Relaxed surfaces of Mo7N12Ti (Cm)

Miller indices refer to the conventional cell with roughly a = 5.0 Å, b = 8.5 Å, c = 10.6 Å, beta = 108.3°. A slab's termination, or an adsorbate's site, needn't be the most stable one. Unless it was free, the lattice is the bulk crystal's, which may come from another functional.

A (101) slab (42 Mo, 72 N and 6 Ti atoms), relaxed in PBEsol with the first 46 atoms held:
120
Lattice="8.5757 0 0 0 13.0743 0 0 0 26.2121" pbc="T T F"
N 4.288 3.597 11.118
N 0 10.185 11.065
N 2.938 10.23 11.148
N 5.638 10.23 11.148
N 1.367 3.64 11.187
N 7.209 3.64 11.187
Mo 2.841 3.243 12.535
Mo 5.735 3.243 12.535
Mo 1.451 9.813 12.502
Mo 7.124 9.813 12.502
Mo 0 3.187 12.635
Mo 4.288 9.747 12.615
N 1.436 1.703 12.713
N 7.139 1.703 12.713
N 2.879 8.275 12.654
N 5.697 8.275 12.654
N 0 8.35 12.727
Mo 0 0.352 12.79
N 4.288 1.746 12.754
Ti 4.288 6.882 12.769
N 0 5.184 13.037
N 4.288 11.773 12.984
N 2.921 5.228 13.106
N 5.655 5.228 13.106
N 1.35 11.818 13.067
N 7.226 11.818 13.067
Mo 2.836 11.4 14.421
Mo 5.739 11.4 14.421
Mo 1.447 4.83 14.454
Mo 7.129 4.83 14.454
Mo 0 11.335 14.534
N 2.851 3.29 14.632
N 5.724 3.29 14.632
Mo 4.288 4.775 14.554
N 1.409 9.862 14.572
N 4.288 9.937 14.645
N 7.167 9.862 14.572
Mo 4.288 1.939 14.708
N 0 3.334 14.673
Ti 0 8.469 14.687
N 0 0.286 14.903
N 2.938 0.331 14.986
N 5.638 0.331 14.986
N 1.367 6.815 15.025
N 4.288 6.771 14.956
N 7.209 6.815 15.025
N 1.523 0.369 7.433
N 5.617 5.242 8.625
N 7.292 11.767 8.582
Mo 2.812 0.11 8.733
Mo 0.106 0.16 8.732
N 2.934 5.247 8.69
N 0.004 5.455 8.718
Mo 1.517 6.514 8.877
Mo 7.041 6.482 8.912
Mo 4.281 6.71 8.853
N 4.274 11.824 8.859
Mo 5.773 12.997 8.861
N 1.31 8.589 9.148
N 4.272 8.56 9.111
N 1.412 11.584 9.051
N 0.023 1.994 9.215
N 5.652 2 9.201
Ti 4.291 3.791 9.209
N 7.207 8.521 9.156
Mo 0.057 10.413 9.158
N 2.979 2.1 9.259
Mo 7.139 1.644 10.623
Mo 1.461 1.679 10.634
Mo 5.72 8.249 10.594
Mo 2.84 8.258 10.591
Mo 4.308 1.569 10.723
Mo 8.566 8.145 10.687
N 2.834 0.112 10.806
N 5.754 0.085 10.811
N 0.019 0.173 10.813
N 7.128 6.629 10.825
N 1.438 6.654 10.806
N 4.279 6.753 10.792
Mo 4.272 11.783 10.888
Ti 0.01 5.237 11.054
Mo 1.468 12.945 16.348
Mo 7.117 12.964 16.349
Mo 2.826 6.395 16.384
Mo 5.738 6.404 16.437
Mo 4.277 12.885 16.445
Mo 8.561 6.387 16.495
Ti 4.297 9.975 16.483
N 2.89 11.401 16.503
N 5.685 11.409 16.504
N 1.406 4.885 16.563
N 4.303 4.903 16.588
N 7.129 4.897 16.581
N 8.571 11.498 16.591
Mo 8.553 3.557 16.668
N 1.413 1.872 16.818
N 4.311 1.855 16.775
N 7.22 1.861 16.82
N 0.063 8.425 16.757
N 2.916 8.395 16.905
N 5.619 8.484 17.234
Mo 5.727 1.451 18.229
Mo 2.837 1.598 18.229
Mo 7.355 8.273 18.247
Mo 0.031 1.465 18.251
Mo 1.499 8.106 18.299
N 2.741 6.444 18.415
Mo 4.107 7.811 18.45
Ti 8.565 11.631 18.447
N 4.314 0.238 18.51
Mo 4.582 4.607 18.451
N 1.407 13.015 18.498
N 7.163 13.043 18.483
N 5.826 3.433 18.595
N 5.51 6.338 18.605
N 8.533 6.824 18.554
N 0.044 3.234 18.676
N 8.365 9.654 18.948
N 3.285 3.12 19.082
N 2.913 8.863 19.424

A (130) slab (35 Mo, 60 N and 5 Ti atoms), relaxed in PBEsol with the first 40 atoms held:
100
Lattice="8.6136 0 0 2.9086 10.2112 0 0 0 26.9415" pbc="T T F"
Mo 2.895 1.736 11.212
Mo 5.749 1.741 11.242
Mo 4.348 6.886 11.198
Mo 7.197 6.892 11.236
Mo 8.665 1.637 11.265
Mo 10.119 6.772 11.26
N 1.424 3.03 11.832
N 7.268 3.018 11.82
N 2.872 8.208 11.817
N 8.734 8.186 11.797
N 4.334 3.036 11.928
N 5.783 8.208 11.933
N 4.317 0.589 12.242
N 5.738 5.76 12.243
N 8.629 5.755 12.208
N 1.494 0.602 12.276
N 7.182 0.591 12.254
N 2.967 5.777 12.275
Ti 4.343 4.764 13.243
Mo 5.816 9.863 13.255
Mo 8.667 7.291 13.644
Mo 4.371 2.042 13.711
Mo 1.455 2.146 13.688
Mo 7.215 2.141 13.658
Mo 5.825 7.177 13.706
Mo 2.903 7.297 13.682
N 4.439 8.591 14.243
N 2.974 3.423 14.266
N 5.743 3.436 14.278
N 7.191 8.613 14.262
N 8.654 3.441 14.373
N 10.103 8.614 14.379
N 2.887 0.996 14.7
N 5.814 1.007 14.722
N 8.637 0.994 14.688
N 4.335 6.16 14.654
N 7.287 6.182 14.721
N 10.057 6.166 14.689
Mo 7.226 0.057 15.701
Ti 8.662 5.169 15.689
N 3.009 5.218 7.447
N 4.324 10.149 7.446
N 5.682 5.032 7.479
N 7.072 10.047 7.496
Mo 5.503 9.164 8.396
Ti 4.299 3.932 8.469
Mo 4.421 1.044 8.795
Mo 1.356 1.323 8.846
Mo 5.833 6.215 8.785
Mo 2.874 6.313 8.819
Mo 7.182 1.255 8.906
Mo 8.653 6.482 8.904
N 2.937 2.514 9.025
N 5.74 2.6 9.102
N 4.391 7.676 9.148
N 7.206 7.726 9.18
N 8.591 2.624 9.436
N 10.048 7.783 9.426
N 2.799 0.165 9.823
N 8.61 0.162 9.829
N 4.31 5.264 9.83
N 10.011 5.297 9.838
N 5.78 0.163 9.894
N 7.292 5.342 9.864
Ti 8.631 4.33 10.923
Mo 10.122 9.413 10.881
Mo 8.652 2.433 16.146
Mo 2.929 2.525 16.076
Mo 5.77 2.525 16.136
Mo 10.121 7.586 16.148
Mo 4.39 7.687 16.052
Mo 7.232 7.69 16.132
N 2.895 9.013 16.705
N 1.433 3.83 16.75
N 4.38 3.839 16.784
N 7.311 3.881 16.777
N 5.862 9.004 16.798
N 8.77 9.025 16.811
N 4.329 1.393 17.114
N 5.783 6.548 17.093
N 2.962 6.584 17.127
N 1.448 1.444 17.173
N 7.199 1.388 17.246
N 8.642 6.524 17.198
Ti 4.26 5.532 17.948
Mo 2.695 0.431 18.043
Mo 7.285 2.963 18.502
Mo 8.731 8.018 18.505
Mo 3.022 8.095 18.541
Mo 4.362 2.811 18.554
Mo 1.665 3.094 18.592
Mo 5.758 7.932 18.553
N 4.392 9.445 18.88
N 3.018 4.292 18.966
N 5.821 3.706 19.335
N 2.985 1.72 19.443
N 4.363 6.877 19.369
N 7.26 8.649 19.421
N 8.732 3.129 19.622
N 10.163 8.06 19.662
